Relaxed point defects in Ag2GeTe2S (Cmc21)

Each is one defect in a periodic cell, named by the atoms that it adds and removes. Nearby atoms may have rearranged, and its site needn't be the most stable one. Unless it was free, the lattice is the bulk crystal's, which may come from another functional.

One interstitial N atom (Ag16Ge8NS8Te16, charge -3), loosely relaxed in r2SCAN+rVV10:
49
Lattice="0 -7.3516 6.824 0 -7.3516 -6.824 13.1022 0 0" pbc="T T T"
N 5.609 -7.914 -5.658
Te 8.54 -9.53 -4.203
Te 11.075 -5.958 -4.179
Te 2.217 -5.935 -4.166
Ge 6.331 -8.152 -3.977
S 6.709 -5.828 -4.011
Te 4.373 -9.897 -3.602
Ag 1.937 -8.596 -3.642
Ag 11.117 -8.615 -3.53
Ge 0.083 -4.764 -3.331
Ag 4.596 -4.681 -3.274
Ag 8.769 -4.74 -3.182
S 6.561 -8.222 -1.116
S 13.078 -12.026 -0.989
Te 10.858 -8.86 -0.809
Te 2.105 -8.748 -0.844
S 13.086 -4.816 -0.798
Te 4.355 -12.462 -0.669
Te 10.974 -1.444 -0.699
Te 8.46 -12.608 -0.638
Te 8.792 -5.038 -0.493
Te 4.471 -4.93 -0.543
Te 2.201 -1.525 -0.52
Ag 4.776 -9.768 -0.309
Ag 8.112 -9.926 -0.196
Ag 8.255 -2.346 -0.167
Ag 1.816 -13.494 -0.093
Ag 11.118 -13.398 -0.145
Ge 13.066 -9.865 -0.028
Ge 6.607 -6.289 -0.021
Ag 1.948 -6.151 0.043
Ag 11.285 -6.32 0.13
Ge 13.092 -2.676 0.052
Ag 5.034 -2.463 0.332
Ge 6.299 -13.711 0.478
S 6.683 -6.417 2.324
S 0.098 -10.044 2.399
Te 8.856 -9.622 2.441
Te 4.416 -9.543 2.435
S 13.06 -2.645 2.453
Te 2.116 -6.035 2.805
Te 10.93 -5.943 2.861
Ge 6.665 -8.585 3.228
Ag 11.394 -8.639 3.406
Ag 4.832 -5.273 3.455
Ge 0.001 -4.757 3.452
Ag 8.275 -4.789 3.478
Ag 1.892 -8.718 3.59
S 6.569 -8.401 5.39

One interstitial N atom (Ag16Ge8NS8Te16, charge -1), loosely relaxed in r2SCAN+rVV10:
49
Lattice="0 -7.3516 6.824 0 -7.3516 -6.824 13.1022 0 0" pbc="T T T"
S 6.582 -6.334 -4.43
Te 2.218 -6.056 -4.36
S 12.949 -9.893 -4.241
Te 4.415 -9.66 -4.158
Te 8.671 -9.637 -4.134
Te 10.974 -5.9 -4.131
Ag 1.849 -8.6 -3.453
Ag 4.669 -4.97 -3.505
Ge 0.121 -4.866 -3.515
Ge 6.532 -8.445 -3.444
Ag 8.395 -4.921 -3.412
Ag 11.104 -8.489 -3.286
S 0.844 -4.823 -1.372
S 12.977 -12.014 -1.043
S 6.581 -8.378 -1.018
Te 2.251 -9.033 -0.785
Te 4.468 -5.073 -0.752
Te 4.387 -12.459 -0.732
Te 8.629 -12.381 -0.703
Te 8.732 -5.042 -0.693
Te 1.965 -1.452 -0.726
Te 10.886 -1.356 -0.683
Te 11.02 -8.526 -0.571
Ag 1.701 -13.486 -0.219
N 12.825 -4.391 -0.23
Ag 4.55 -2.379 -0.093
Ge 6.522 -13.63 -0.021
Ag 11.18 -13.413 -0.027
Ge 13.092 -9.917 -0.05
Ag 8.479 -9.705 -0.03
Ge 6.598 -6.264 -0.033
Ag 8.354 -2.379 -0.047
Ag 4.91 -9.872 0.084
Ag 2.211 -6.493 0.066
Ag 11.248 -5.832 0.235
Ge 12.937 -2.612 0.213
S 0.036 -10.088 2.299
S 6.543 -6.344 2.377
Te 8.691 -9.612 2.723
Te 2.079 -5.879 2.716
Te 4.364 -9.622 2.764
Te 10.899 -6.054 2.938
Ag 11.384 -8.752 3.44
Ag 1.731 -8.558 3.352
Ge 6.534 -8.443 3.399
Ag 4.743 -4.935 3.386
Ag 8.328 -4.909 3.392
Ge 13.007 -4.71 3.39
S 6.487 -8.39 5.817

One interstitial N atom (Ag16Ge8NS8Te16, charge -2, atomic moments summing to 0.7 μB), loosely relaxed in r2SCAN+rVV10:
49
Lattice="0 -7.3516 6.824 0 -7.3516 -6.824 13.1022 0 0" pbc="T T T"
N 5.607 -7.864 -5.603
Te 8.566 -9.528 -4.181
Te 2.219 -5.964 -4.11
Te 11.052 -5.989 -4.145
S 6.704 -5.81 -4.002
Ge 6.37 -8.138 -3.933
Te 4.411 -9.95 -3.725
Ag 1.951 -8.648 -3.582
Ag 11.158 -8.65 -3.468
Ge 0.068 -4.796 -3.398
Ag 4.597 -4.68 -3.227
Ag 8.754 -4.702 -3.178
S 6.504 -8.231 -1.138
S 13.08 -12.078 -0.974
S 13.079 -4.759 -0.95
Te 2.079 -8.725 -0.781
Te 4.359 -12.471 -0.678
Te 10.9 -8.855 -0.737
Te 10.957 -1.422 -0.728
Te 8.464 -12.608 -0.648
Te 8.772 -5.079 -0.489
Te 4.464 -4.882 -0.504
Te 2.21 -1.505 -0.54
Ag 4.736 -9.777 -0.345
Ag 8.12 -9.906 -0.241
Ag 11.107 -13.406 -0.102
Ag 8.291 -2.372 -0.136
Ag 1.834 -13.496 -0.041
Ge 13.081 -9.946 -0.015
Ge 6.573 -6.297 -0.009
Ag 1.89 -6.094 0.018
Ge 13.089 -2.625 -0.002
Ag 11.328 -6.263 0.096
Ag 5.105 -2.386 0.328
Ge 6.317 -13.676 0.489
S 6.673 -6.444 2.344
S 0.099 -10.027 2.426
Te 4.414 -9.575 2.421
Te 8.821 -9.614 2.42
S 13.075 -2.648 2.414
Te 2.103 -6.031 2.77
Te 10.931 -5.931 2.822
Ge 6.636 -8.611 3.252
Ag 11.341 -8.631 3.375
Ge 13.099 -4.754 3.434
Ag 4.807 -5.317 3.454
Ag 8.285 -4.81 3.458
Ag 1.941 -8.706 3.569
S 6.573 -8.427 5.441
